Relaxed structures from a DFT study of the reaction (O)2AlCl* + H2O → (O)2Al(OH)* + HCl (co-reactant's ligand exchange; following O-H* + AlCl3 → O-AlCl2* + HCl and then O-H* + O-AlCl2* → (O)2AlCl* + HCl; the grafted Al is bonded to two O and one OH of the surface) on hydroxylated α-Al2O3(0001), with 15.3 bridging OH per nm²

They can include metastable forms and reference structures, such as a clean host or a free molecule. Learned potentials proposed many of the starting structures, and made any amorphous part.

A molecule (H2O), relaxed in r2SCAN+rVV10:
3
H2O
O 0.022 0.389 0.052
H -0.767 -0.148 -0.052
H 0.745 -0.241 0

A slab (Al50ClH21O85), relaxed in r2SCAN+rVV10 with the first 35 atoms held:
157
Lattice="12.5758 0 0 -6.2879 10.891 0 0 0 22.5" pbc="T T F"
Al 0.001 0 6
Al 8.085 1.556 6
Al 3.594 3.112 6
Al -0.897 4.668 6
Al 7.187 6.224 6
Al 2.696 7.78 6
Al -1.796 9.335 6
O 11.002 0.59 6.137
O 1.299 1.069 6.137
O 3.871 1.453 6.137
O 6.511 2.146 6.137
O 9.383 2.625 6.137
O -0.621 3.009 6.137
O 2.019 3.702 6.137
O 4.892 4.181 6.137
O 7.464 4.565 6.137
O -2.472 5.258 6.137
O 0.401 5.737 6.137
O 2.972 6.121 6.137
O 5.612 6.814 6.137
O -4.091 7.293 6.137
O -1.519 7.677 6.137
O 1.121 8.369 6.137
O 3.994 8.848 6.137
O 6.565 9.233 6.137
O -3.37 9.925 6.137
O -0.498 10.404 6.137
O 2.074 10.788 6.137
Al 5.39 1.038 7.002
Al 0.899 2.594 7.002
Al 8.984 4.149 7.002
Al 4.492 5.705 7.002
Al 0.001 7.261 7.002
Al -4.49 8.817 7.002
Al 3.594 10.373 7.002
Al 2.694 0.519 7.282
Al 10.783 2.074 7.282
Al 6.287 3.631 7.277
Al 1.797 5.188 7.283
Al -2.691 6.743 7.281
Al 5.388 8.302 7.281
Al 0.899 9.852 7.28
O 4.275 0.064 8.281
O 6.788 0.558 8.277
O 9.598 0.934 8.279
O -0.213 1.62 8.282
O 2.301 2.113 8.281
O 5.106 2.49 8.282
O 7.867 3.179 8.284
O 10.384 3.671 8.278
O 0.62 4.042 8.279
O 3.38 4.733 8.278
O 5.892 5.23 8.274
O 8.699 5.598 8.278
O -1.113 6.287 8.281
O 1.398 6.785 8.274
O 4.209 7.159 8.282
O 6.967 7.847 8.28
O -3.094 8.338 8.275
O -0.286 8.712 8.278
O 2.477 9.405 8.281
O 4.992 9.896 8.279
O -4.776 10.267 8.282
Al 8.088 1.552 9.143
Al 7.186 6.227 9.132
Al 3.593 3.112 9.159
Al -0.887 4.665 9.155
Al 2.688 7.782 9.16
Al -1.797 9.327 9.151
Al 6.287 10.89 9.162
Al 5.379 1.027 9.602
Al 0.905 2.591 9.619
Al 8.995 4.153 9.606
Al 4.478 5.722 9.602
Al 0.004 7.255 9.617
Al -4.498 8.825 9.612
Al 3.592 10.376 9.616
O 2.956 6.347 10.446
O 8.314 7.186 10.446
O 8.355 0.133 10.472
O 11.186 0.482 10.47
O 1.119 0.962 10.476
O 3.882 1.675 10.476
O 6.694 2.026 10.455
O 9.2 2.522 10.461
O -0.616 3.229 10.464
O 2.22 3.584 10.471
O 4.721 4.095 10.459
O 7.454 4.798 10.461
O -2.283 5.141 10.467
O 0.224 5.623 10.466
O 5.8 6.696 10.486
O -1.521 7.892 10.465
O 1.304 8.265 10.461
O 3.799 8.751 10.463
O 6.557 9.451 10.473
O -3.186 9.811 10.466
O -0.688 10.299 10.47
Al 6.296 3.615 11.3
Al 2.705 0.518 11.399
Al 10.792 2.074 11.394
Al 1.822 5.182 11.408
Al -2.676 6.721 11.411
Al 5.355 8.298 11.426
Al 0.894 9.852 11.375
Al 12.557 0.011 11.74
Al 8.08 1.598 11.713
Al 3.582 3.141 11.75
Al -0.901 4.684 11.727
Al 7.223 6.286 11.677
Al 2.695 7.817 11.742
Al -1.832 9.318 11.722
H 4.904 0.425 12.645
O 6.884 0.524 12.623
O 9.591 1.118 12.581
O -0.422 1.537 12.632
O 2.483 1.989 12.625
O 5.159 2.841 12.605
O 7.662 3.16 12.572
O -2.043 3.559 12.596
H 8.43 3.76 12.592
O 0.637 4.205 12.568
O 3.211 4.685 12.594
O 8.703 5.76 12.56
O -1.306 6.203 12.621
O 1.532 6.691 12.587
H -0.557 6.822 12.633
O 4.216 7.35 12.59
O 6.803 7.795 12.609
O -2.963 8.202 12.59
H 7.524 8.453 12.578
O -0.275 8.903 12.56
O 2.246 9.357 12.614
O 5.113 9.788 12.588
O -4.758 10.431 12.57
O -2.221 10.835 12.642
H 0.325 2.157 12.659
O 6.057 5.219 12.71
H 3.011 9.956 12.655
H 5.565 2.05 12.966
Al 4.39 5.766 13.241
H 6.516 4.708 13.396
H 7.263 0.216 13.452
H 9.767 1.363 13.489
H 2.841 1.734 13.478
H -1.703 3.31 13.458
H 0.838 4.386 13.485
H 8.749 6.01 13.495
H 1.703 6.528 13.516
H -2.733 7.957 13.489
H -0.1 9.068 13.485
H 5.296 9.473 13.475
H -4.598 10.638 13.491
H 7.283 7.309 14.307
O 7.868 6.929 14.992
Cl 4.508 5.724 15.389
H 7.263 6.541 15.633

A slab (Al50ClH21O85), relaxed in r2SCAN+rVV10 with the first 35 atoms held:
157
Lattice="12.5758 0 0 -6.2879 10.891 0 0 0 22.5" pbc="T T F"
Al 0.001 0 6
Al 8.085 1.556 6
Al 3.594 3.112 6
Al -0.897 4.668 6
Al 7.187 6.224 6
Al 2.696 7.78 6
Al -1.796 9.335 6
O 11.002 0.59 6.137
O 1.299 1.069 6.137
O 3.871 1.453 6.137
O 6.511 2.146 6.137
O 9.383 2.625 6.137
O -0.621 3.009 6.137
O 2.019 3.702 6.137
O 4.892 4.181 6.137
O 7.464 4.565 6.137
O -2.472 5.258 6.137
O 0.401 5.737 6.137
O 2.972 6.121 6.137
O 5.612 6.814 6.137
O -4.091 7.293 6.137
O -1.519 7.677 6.137
O 1.121 8.369 6.137
O 3.994 8.848 6.137
O 6.565 9.233 6.137
O -3.37 9.925 6.137
O -0.498 10.404 6.137
O 2.074 10.788 6.137
Al 5.39 1.038 7.002
Al 0.899 2.594 7.002
Al 8.984 4.149 7.002
Al 4.492 5.705 7.002
Al 0.001 7.261 7.002
Al -4.49 8.817 7.002
Al 3.594 10.373 7.002
Al 2.694 0.519 7.282
Al 10.782 2.075 7.283
Al 6.288 3.63 7.278
Al 1.797 5.187 7.282
Al -2.692 6.743 7.281
Al 5.389 8.302 7.281
Al 0.899 9.853 7.279
O 4.275 0.064 8.282
O 6.789 0.557 8.275
O 9.599 0.935 8.28
O -0.215 1.622 8.283
O 2.298 2.114 8.279
O 5.106 2.489 8.28
O 7.867 3.18 8.287
O 10.382 3.672 8.281
O 0.617 4.043 8.278
O 3.381 4.73 8.279
O 5.892 5.227 8.278
O 8.696 5.598 8.282
O -1.115 6.288 8.28
O 1.398 6.784 8.272
O 4.21 7.157 8.279
O 6.967 7.846 8.282
O -3.094 8.338 8.277
O -0.285 8.713 8.275
O 2.481 9.405 8.275
O 4.993 9.897 8.278
O -4.776 10.268 8.282
Al 8.089 1.548 9.148
Al 7.183 6.226 9.137
Al 2.692 7.784 9.148
Al 0 0.001 9.162
Al 3.591 3.108 9.156
Al -0.89 4.668 9.155
Al -1.795 9.328 9.15
Al 5.379 1.028 9.604
Al 0.899 2.594 9.619
Al 8.989 4.15 9.61
Al 4.478 5.714 9.603
Al 0.008 7.259 9.616
Al -4.499 8.829 9.615
Al 3.596 10.375 9.614
O 2.954 6.341 10.441
O 1.311 8.277 10.449
O 8.364 0.124 10.47
O 11.186 0.482 10.472
O 1.115 0.964 10.473
O 3.872 1.682 10.466
O 6.701 2.02 10.451
O 9.194 2.523 10.472
O -0.621 3.232 10.468
O 2.209 3.592 10.472
O 4.721 4.084 10.463
O 7.455 4.795 10.483
O -2.291 5.145 10.468
O 0.214 5.625 10.463
O 5.796 6.691 10.486
O 8.312 7.188 10.453
O -1.515 7.9 10.461
O 3.806 8.748 10.459
O 6.557 9.454 10.472
O -3.184 9.813 10.468
O -0.683 10.299 10.466
Al 6.294 3.593 11.31
Al 2.7 0.521 11.397
Al 10.787 2.075 11.396
Al 1.806 5.187 11.425
Al -2.674 6.74 11.385
Al 5.365 8.299 11.431
Al 0.901 9.853 11.385
Al 12.556 0.013 11.74
Al 8.07 1.58 11.725
Al 3.559 3.148 11.74
Al -0.91 4.686 11.726
Al 7.209 6.291 11.688
Al 2.699 7.794 11.708
Al -1.815 9.353 11.723
O 5.137 2.71 12.539
O 1.534 6.689 12.549
O 6.931 0.462 12.608
H 4.845 0.577 12.634
O 9.598 1.117 12.579
O -0.424 1.542 12.632
O 2.455 1.997 12.615
O 7.64 3.14 12.601
O -2.051 3.563 12.604
H 8.416 3.729 12.617
O 0.62 4.217 12.585
O 3.208 4.676 12.602
O 8.697 5.767 12.575
O -1.32 6.211 12.618
H -0.567 6.828 12.624
O 4.209 7.355 12.59
O 6.779 7.775 12.613
O -2.938 8.218 12.604
O -0.27 8.889 12.569
O 2.284 9.327 12.631
O 5.117 9.789 12.6
H 3.053 9.925 12.639
O -4.761 10.432 12.572
O -2.212 10.875 12.626
H 0.325 2.16 12.664
O 6.035 5.189 12.714
H 7.509 8.416 12.656
Al 4.366 5.778 13.241
H 6.54 4.78 13.432
H -2.561 7.948 13.445
H 7.291 0.182 13.453
H 9.785 1.339 13.491
H 2.807 1.731 13.467
H 5.386 2.725 13.462
H -1.685 3.3 13.451
H 0.81 4.473 13.488
H 8.855 6.058 13.473
H 1.559 6.74 13.517
H -0.123 9.089 13.494
H 5.358 9.451 13.465
H -4.601 10.656 13.488
H 2.209 8.489 14.318
O 1.897 7.877 15.012
Cl 4.504 5.67 15.39
H 2.696 7.511 15.411

A slab (Al50ClH21O85), relaxed in r2SCAN+rVV10 with the first 35 atoms held:
157
Lattice="12.5758 0 0 -6.2879 10.891 0 0 0 22.5" pbc="T T F"
Al 0.001 0 6
Al 8.085 1.556 6
Al 3.594 3.112 6
Al -0.897 4.668 6
Al 7.187 6.224 6
Al 2.696 7.78 6
Al -1.796 9.335 6
O 11.002 0.59 6.137
O 1.299 1.069 6.137
O 3.871 1.453 6.137
O 6.511 2.146 6.137
O 9.383 2.625 6.137
O -0.621 3.009 6.137
O 2.019 3.702 6.137
O 4.892 4.181 6.137
O 7.464 4.565 6.137
O -2.472 5.258 6.137
O 0.401 5.737 6.137
O 2.972 6.121 6.137
O 5.612 6.814 6.137
O -4.091 7.293 6.137
O -1.519 7.677 6.137
O 1.121 8.369 6.137
O 3.994 8.848 6.137
O 6.565 9.233 6.137
O -3.37 9.925 6.137
O -0.498 10.404 6.137
O 2.074 10.788 6.137
Al 5.39 1.038 7.002
Al 0.899 2.594 7.002
Al 8.984 4.149 7.002
Al 4.492 5.705 7.002
Al 0.001 7.261 7.002
Al -4.49 8.817 7.002
Al 3.594 10.373 7.002
Al 2.694 0.519 7.281
Al 10.782 2.074 7.282
Al 6.288 3.63 7.278
Al 1.797 5.187 7.282
Al -2.692 6.744 7.281
Al 5.389 8.302 7.282
Al 0.899 9.853 7.28
O 4.275 0.064 8.279
O 6.789 0.558 8.273
O 9.599 0.935 8.278
O -0.215 1.621 8.283
O 2.297 2.114 8.276
O 5.107 2.49 8.278
O 7.867 3.18 8.286
O 10.382 3.672 8.28
O 0.616 4.044 8.278
O 3.381 4.731 8.277
O 5.893 5.229 8.278
O 8.697 5.598 8.283
O -1.115 6.288 8.281
O 1.399 6.784 8.275
O 4.21 7.156 8.282
O 6.967 7.846 8.284
O -3.094 8.338 8.277
O -0.284 8.712 8.276
O 2.48 9.403 8.279
O 4.993 9.897 8.279
O -4.776 10.268 8.282
Al 8.089 1.548 9.145
Al 7.184 6.227 9.139
Al -1.795 9.33 9.149
Al 0 0 9.163
Al 3.59 3.107 9.151
Al -0.89 4.667 9.153
Al 2.692 7.782 9.158
Al 5.376 1.029 9.604
Al 0.899 2.592 9.616
Al 8.988 4.151 9.609
Al 4.48 5.715 9.602
Al 0.007 7.261 9.613
Al -4.498 8.831 9.616
Al 3.596 10.373 9.615
O 6.701 2.02 10.447
O 2.957 6.343 10.448
O 8.363 0.128 10.464
O 11.186 0.482 10.471
O 1.115 0.966 10.476
O 3.866 1.68 10.456
O 9.195 2.525 10.471
O -0.622 3.233 10.464
O 2.21 3.595 10.461
O 4.72 4.088 10.46
O 7.455 4.795 10.485
O -2.289 5.146 10.47
O 0.216 5.628 10.466
O 5.797 6.69 10.492
O 8.314 7.188 10.453
O -1.514 7.9 10.46
O 1.308 8.265 10.461
O 3.805 8.746 10.463
O 6.559 9.454 10.474
O -3.185 9.815 10.47
O -0.682 10.299 10.461
Al 6.292 3.588 11.31
Al 2.701 0.526 11.41
Al 10.788 2.074 11.392
Al 1.809 5.186 11.401
Al -2.672 6.742 11.384
Al 5.366 8.3 11.434
Al 0.903 9.854 11.381
Al 12.557 0.011 11.741
Al 8.069 1.582 11.722
Al 3.555 3.144 11.731
Al -0.911 4.687 11.726
Al 7.215 6.292 11.691
Al 2.697 7.813 11.736
Al -1.818 9.355 11.717
O 5.134 2.746 12.521
O 6.927 0.47 12.611
H 4.847 0.568 12.647
O 9.598 1.121 12.578
O -0.422 1.543 12.632
O 2.464 1.999 12.619
O 7.647 3.145 12.599
O -2.045 3.562 12.608
H 8.426 3.73 12.606
O 0.627 4.212 12.565
O 3.197 4.68 12.598
O 8.705 5.767 12.574
O -1.314 6.213 12.624
O 1.528 6.689 12.579
H -0.561 6.829 12.63
O 4.211 7.35 12.598
O 6.782 7.776 12.615
O -2.937 8.216 12.602
O -0.276 8.89 12.567
O 2.261 9.339 12.618
O 5.116 9.788 12.596
O -4.762 10.435 12.581
O -2.21 10.869 12.626
H 0.337 2.15 12.65
O 6.049 5.196 12.729
H 7.506 8.424 12.662
H 3.029 9.933 12.657
Al 4.382 5.765 13.216
H 7.326 0.171 13.432
H -1.666 3.283 13.444
H 6.542 4.714 13.41
H -2.547 7.945 13.436
H 9.779 1.351 13.488
H 2.83 1.819 13.494
H 5.272 2.573 13.455
H 0.842 4.381 13.481
H 8.857 6.064 13.471
H 1.694 6.53 13.51
H -0.119 9.16 13.472
H 5.337 9.455 13.468
H -4.601 10.707 13.485
O 4.037 2.411 15.107
H 3.993 3.369 15.27
Cl 4.399 5.612 15.387
H 4.222 2.021 15.964

A slab (Al50ClH21O85), relaxed in r2SCAN+rVV10 with the first 35 atoms held:
157
Lattice="12.5758 0 0 -6.2879 10.891 0 0 0 22.5" pbc="T T F"
Al 0.001 0 6
Al 8.085 1.556 6
Al 3.594 3.112 6
Al -0.897 4.668 6
Al 7.187 6.224 6
Al 2.696 7.78 6
Al -1.796 9.335 6
O 11.002 0.59 6.137
O 1.299 1.069 6.137
O 3.871 1.453 6.137
O 6.511 2.146 6.137
O 9.383 2.625 6.137
O -0.621 3.009 6.137
O 2.019 3.702 6.137
O 4.892 4.181 6.137
O 7.464 4.565 6.137
O -2.472 5.258 6.137
O 0.401 5.737 6.137
O 2.972 6.121 6.137
O 5.612 6.814 6.137
O -4.091 7.293 6.137
O -1.519 7.677 6.137
O 1.121 8.369 6.137
O 3.994 8.848 6.137
O 6.565 9.233 6.137
O -3.37 9.925 6.137
O -0.498 10.404 6.137
O 2.074 10.788 6.137
Al 5.39 1.038 7.002
Al 0.899 2.594 7.002
Al 8.984 4.149 7.002
Al 4.492 5.705 7.002
Al 0.001 7.261 7.002
Al -4.49 8.817 7.002
Al 3.594 10.373 7.002
Al 2.694 0.519 7.282
Al 10.783 2.075 7.282
Al 6.287 3.631 7.277
Al 1.797 5.188 7.283
Al -2.691 6.743 7.281
Al 5.388 8.301 7.281
Al 0.898 9.852 7.281
O 4.275 0.064 8.282
O 6.788 0.558 8.277
O 9.598 0.934 8.279
O -0.213 1.62 8.282
O 2.301 2.112 8.281
O 5.106 2.49 8.281
O 7.867 3.179 8.284
O 10.384 3.671 8.278
O 0.62 4.042 8.279
O 3.38 4.732 8.279
O 5.892 5.231 8.274
O 8.699 5.598 8.277
O -1.113 6.287 8.281
O 1.397 6.785 8.274
O 4.209 7.159 8.282
O 6.966 7.847 8.28
O -3.094 8.338 8.275
O -0.286 8.712 8.278
O 2.477 9.405 8.281
O 4.992 9.896 8.279
O -4.777 10.267 8.282
Al 8.088 1.551 9.143
Al 7.186 6.227 9.132
Al 12.575 -0.001 9.162
Al 3.592 3.112 9.159
Al -0.888 4.665 9.155
Al 2.688 7.782 9.16
Al -1.797 9.327 9.151
Al 5.379 1.027 9.602
Al 0.905 2.591 9.619
Al 8.994 4.152 9.606
Al 4.478 5.722 9.603
Al 0.004 7.256 9.617
Al -4.499 8.826 9.612
Al 3.592 10.376 9.616
O 2.956 6.347 10.446
O 8.314 7.185 10.446
O 8.354 0.132 10.472
O 11.186 0.482 10.47
O 1.119 0.962 10.477
O 3.882 1.676 10.476
O 6.694 2.026 10.455
O 9.2 2.522 10.461
O -0.616 3.229 10.464
O 2.22 3.584 10.47
O 4.721 4.095 10.459
O 7.454 4.798 10.461
O -2.284 5.141 10.467
O 0.223 5.623 10.466
O 5.799 6.696 10.487
O -1.522 7.892 10.465
O 1.304 8.265 10.461
O 3.799 8.75 10.464
O 6.557 9.451 10.473
O -3.186 9.811 10.466
O -0.689 10.299 10.47
Al 6.296 3.615 11.3
Al 2.706 0.518 11.401
Al 10.792 2.074 11.395
Al 1.821 5.182 11.407
Al -2.677 6.721 11.411
Al 5.355 8.298 11.427
Al 0.894 9.852 11.375
Al 12.557 0.011 11.74
Al 8.079 1.598 11.714
Al 3.582 3.142 11.748
Al -0.901 4.684 11.727
Al 7.223 6.286 11.677
Al 2.695 7.817 11.743
Al -1.832 9.318 11.722
H 4.904 0.425 12.646
O 6.884 0.524 12.623
O 9.591 1.118 12.581
O -0.423 1.537 12.632
O 2.484 1.991 12.626
O 5.159 2.842 12.604
O 7.662 3.16 12.573
O -2.044 3.559 12.595
H 8.43 3.76 12.592
O 0.637 4.205 12.567
O 3.21 4.685 12.592
O 8.702 5.76 12.561
O -1.306 6.203 12.621
O 1.532 6.69 12.587
H -0.557 6.822 12.633
O 4.216 7.349 12.592
O 6.803 7.795 12.609
O -2.963 8.203 12.59
H 7.524 8.453 12.579
O -0.275 8.903 12.56
O 2.246 9.357 12.614
O 5.113 9.788 12.588
O -4.758 10.431 12.571
O -2.221 10.835 12.642
H 0.324 2.158 12.659
O 6.057 5.219 12.711
H 3.011 9.955 12.655
H 5.564 2.051 12.967
Al 4.389 5.764 13.24
H 6.516 4.708 13.397
H 7.263 0.216 13.452
H 9.769 1.359 13.489
H 2.84 1.746 13.483
H -1.707 3.312 13.459
H 0.839 4.383 13.485
H 8.748 6.009 13.495
H 1.703 6.525 13.516
H -2.731 7.957 13.489
H -0.1 9.069 13.485
H 5.297 9.474 13.475
H -4.598 10.641 13.491
H 7.277 7.305 14.308
O 7.857 6.921 14.995
Cl 4.5 5.704 15.388
H 7.248 6.532 15.632

A slab (Al50H20O85), relaxed in r2SCAN+rVV10 with the first 35 atoms held:
155
Lattice="12.5758 0 0 -6.2879 10.891 0 0 0 22.5" pbc="T T F"
Al 0.001 0 6
Al 8.085 1.556 6
Al 3.594 3.112 6
Al -0.897 4.668 6
Al 7.187 6.224 6
Al 2.696 7.78 6
Al -1.796 9.335 6
O 11.002 0.59 6.137
O 1.299 1.069 6.137
O 3.871 1.453 6.137
O 6.511 2.146 6.137
O 9.383 2.625 6.137
O -0.621 3.009 6.137
O 2.019 3.702 6.137
O 4.892 4.181 6.137
O 7.464 4.565 6.137
O -2.472 5.258 6.137
O 0.401 5.737 6.137
O 2.972 6.121 6.137
O 5.612 6.814 6.137
O -4.091 7.293 6.137
O -1.519 7.677 6.137
O 1.121 8.369 6.137
O 3.994 8.848 6.137
O 6.565 9.233 6.137
O -3.37 9.925 6.137
O -0.498 10.404 6.137
O 2.074 10.788 6.137
Al 5.39 1.038 7.002
Al 0.899 2.594 7.002
Al 8.984 4.149 7.002
Al 4.492 5.705 7.002
Al 0.001 7.261 7.002
Al -4.49 8.817 7.002
Al 3.594 10.373 7.002
Al 2.694 0.52 7.282
Al 10.783 2.074 7.282
Al 6.287 3.632 7.278
Al 1.798 5.188 7.282
Al -2.692 6.743 7.281
Al 5.388 8.301 7.282
Al 0.899 9.852 7.279
O 4.275 0.064 8.281
O 6.788 0.558 8.277
O 9.597 0.935 8.279
O -0.214 1.62 8.282
O 2.301 2.112 8.279
O 5.106 2.488 8.28
O 7.867 3.18 8.285
O 10.383 3.672 8.278
O 0.619 4.042 8.278
O 3.38 4.732 8.276
O 5.893 5.229 8.275
O 8.699 5.599 8.282
O -1.114 6.286 8.281
O 1.397 6.785 8.273
O 4.21 7.159 8.28
O 6.968 7.846 8.283
O -3.094 8.337 8.276
O -0.285 8.713 8.277
O 2.477 9.405 8.28
O 4.992 9.897 8.278
O -4.776 10.267 8.282
Al 8.088 1.552 9.142
Al 7.183 6.227 9.141
Al -1.797 9.328 9.146
Al 3.592 3.112 9.158
Al -0.887 4.664 9.153
Al 2.692 7.782 9.16
Al 6.287 10.889 9.161
Al 5.379 1.031 9.602
Al 0.905 2.59 9.617
Al 8.991 4.153 9.606
Al 4.479 5.721 9.605
Al 0.009 7.254 9.613
Al -4.503 8.825 9.615
Al 3.592 10.374 9.616
O 2.953 6.348 10.439
O 8.354 0.133 10.471
O 11.185 0.482 10.47
O 1.118 0.962 10.475
O 3.88 1.673 10.474
O 6.694 2.03 10.457
O 9.2 2.524 10.462
O -0.617 3.229 10.463
O 2.218 3.582 10.465
O 4.721 4.09 10.453
O 7.46 4.802 10.473
O -2.283 5.14 10.468
O 0.222 5.623 10.468
O 5.801 6.695 10.484
O 8.314 7.188 10.456
O -1.517 7.894 10.459
O 1.303 8.264 10.461
O 3.799 8.752 10.463
O 6.555 9.453 10.473
O -3.187 9.809 10.469
O -0.689 10.3 10.468
Al 6.292 3.622 11.309
Al 2.703 0.52 11.398
Al 10.791 2.072 11.39
Al 1.827 5.18 11.406
Al -2.674 6.727 11.383
Al 5.356 8.292 11.438
Al 0.896 9.851 11.37
Al 12.556 0.006 11.738
Al 8.077 1.598 11.711
Al 3.582 3.145 11.748
Al -0.899 4.681 11.726
Al 7.208 6.292 11.701
Al 2.696 7.813 11.743
Al -1.831 9.325 11.713
H 4.903 0.426 12.644
O 6.883 0.521 12.622
O 9.59 1.118 12.579
O -0.421 1.538 12.631
O 2.482 1.989 12.624
H 0.329 2.156 12.65
O 5.157 2.832 12.605
O 7.662 3.154 12.581
O -2.039 3.557 12.604
H 8.433 3.748 12.597
O 0.635 4.203 12.566
O 3.208 4.685 12.58
O 8.707 5.756 12.565
O -1.31 6.204 12.623
O 1.527 6.688 12.59
H -0.548 6.809 12.629
O 4.209 7.349 12.587
O 6.782 7.781 12.621
O -2.942 8.196 12.605
O -0.277 8.901 12.558
O 2.243 9.356 12.614
O 5.113 9.791 12.596
O -4.758 10.433 12.574
O -2.222 10.835 12.644
O 6.04 5.204 12.704
H 7.507 8.427 12.654
H 3.013 9.95 12.655
H 5.564 2.034 12.95
Al 4.369 5.769 13.28
H 7.271 0.212 13.446
H -1.663 3.282 13.443
H 6.476 4.688 13.399
H -2.553 7.923 13.439
H 9.764 1.368 13.485
H 2.852 1.741 13.474
H 0.858 4.378 13.48
H 8.864 6.026 13.47
H 1.742 6.501 13.506
H -0.089 9.086 13.477
H 5.334 9.455 13.466
H -4.606 10.679 13.486
O 4.354 5.663 14.999
H 4.688 6.387 15.526

A slab (Al50H20O85), relaxed in r2SCAN+rVV10 with the first 35 atoms held:
155
Lattice="12.5758 0 0 -6.2879 10.891 0 0 0 22.5" pbc="T T F"
Al 0.001 0 6
Al 8.085 1.556 6
Al 3.594 3.112 6
Al -0.897 4.668 6
Al 7.187 6.224 6
Al 2.696 7.78 6
Al -1.796 9.335 6
O 11.002 0.59 6.137
O 1.299 1.069 6.137
O 3.871 1.453 6.137
O 6.511 2.146 6.137
O 9.383 2.625 6.137
O -0.621 3.009 6.137
O 2.019 3.702 6.137
O 4.892 4.181 6.137
O 7.464 4.565 6.137
O -2.472 5.258 6.137
O 0.401 5.737 6.137
O 2.972 6.121 6.137
O 5.612 6.814 6.137
O -4.091 7.293 6.137
O -1.519 7.677 6.137
O 1.121 8.369 6.137
O 3.994 8.848 6.137
O 6.565 9.233 6.137
O -3.37 9.925 6.137
O -0.498 10.404 6.137
O 2.074 10.788 6.137
Al 5.39 1.038 7.002
Al 0.899 2.594 7.002
Al 8.984 4.149 7.002
Al 4.492 5.705 7.002
Al 0.001 7.261 7.002
Al -4.49 8.817 7.002
Al 3.594 10.373 7.002
Al 2.694 0.519 7.282
Al 10.783 2.074 7.282
Al 6.287 3.632 7.278
Al 1.798 5.188 7.282
Al -2.692 6.743 7.281
Al 5.388 8.301 7.282
Al 0.899 9.852 7.28
O 4.275 0.064 8.281
O 6.787 0.559 8.278
O 9.597 0.935 8.279
O -0.214 1.62 8.283
O 2.301 2.112 8.28
O 5.106 2.489 8.281
O 7.867 3.18 8.285
O 10.383 3.671 8.278
O 0.619 4.042 8.278
O 3.38 4.732 8.277
O 5.893 5.229 8.275
O 8.699 5.599 8.28
O -1.113 6.286 8.281
O 1.397 6.785 8.273
O 4.209 7.159 8.28
O 6.968 7.846 8.282
O -3.093 8.338 8.275
O -0.285 8.713 8.276
O 2.477 9.405 8.281
O 4.991 9.897 8.278
O -4.776 10.267 8.282
Al 8.088 1.552 9.143
Al 7.183 6.227 9.139
Al -1.797 9.328 9.146
Al 3.593 3.112 9.159
Al -0.887 4.664 9.153
Al 2.692 7.782 9.16
Al 6.286 10.889 9.162
Al 5.38 1.032 9.602
Al 0.905 2.59 9.617
Al 8.99 4.153 9.605
Al 4.479 5.721 9.605
Al 0.009 7.254 9.613
Al -4.503 8.826 9.615
Al 3.592 10.373 9.616
O 2.953 6.346 10.44
O 8.353 0.134 10.471
O 11.184 0.481 10.471
O 1.117 0.962 10.476
O 3.882 1.673 10.476
O 6.692 2.032 10.461
O 9.2 2.524 10.462
O -0.617 3.228 10.463
O 2.218 3.581 10.468
O 4.72 4.09 10.456
O 7.461 4.802 10.471
O -2.283 5.14 10.467
O 0.222 5.623 10.468
O 5.801 6.695 10.48
O 8.316 7.188 10.453
O -1.517 7.894 10.459
O 1.304 8.264 10.46
O 3.798 8.751 10.463
O 6.555 9.454 10.472
O -3.186 9.81 10.468
O -0.689 10.3 10.468
Al 6.293 3.627 11.315
Al 2.701 0.519 11.396
Al 10.791 2.071 11.39
Al 1.827 5.18 11.407
Al -2.674 6.727 11.384
Al 5.357 8.291 11.44
Al 0.897 9.85 11.369
Al 12.554 0.003 11.741
Al 8.077 1.599 11.711
Al 3.584 3.144 11.749
Al -0.901 4.68 11.724
Al 7.211 6.295 11.695
Al 2.697 7.813 11.743
Al -1.831 9.324 11.713
H 4.905 0.418 12.648
O 6.881 0.523 12.622
O 9.59 1.117 12.578
O -0.422 1.537 12.631
O 2.484 1.987 12.627
O 5.156 2.83 12.617
O 7.664 3.154 12.582
O -2.04 3.557 12.602
H 8.436 3.747 12.599
O 0.633 4.202 12.568
O 3.209 4.684 12.585
O 8.706 5.758 12.565
O -1.308 6.203 12.623
O 1.526 6.689 12.59
H -0.547 6.809 12.626
O 4.208 7.346 12.587
O 6.783 7.781 12.612
O -2.942 8.195 12.604
O -0.276 8.902 12.557
O 2.242 9.356 12.612
O 5.112 9.788 12.597
O -4.758 10.432 12.572
O -2.222 10.834 12.646
H 0.328 2.154 12.653
O 6.043 5.202 12.692
H 7.505 8.429 12.653
H 3.012 9.948 12.656
H 5.569 2.017 12.921
Al 4.377 5.772 13.281
H 7.268 0.214 13.448
H -1.668 3.282 13.443
H 6.489 4.712 13.399
H -2.558 7.925 13.441
H 9.767 1.358 13.486
H 2.868 1.715 13.464
H 0.838 4.403 13.48
H 8.853 6.038 13.469
H 1.744 6.517 13.508
H -0.084 9.079 13.476
H 5.317 9.448 13.471
H -4.608 10.665 13.488
O 4.435 5.753 15.003
H 4.173 4.969 15.483
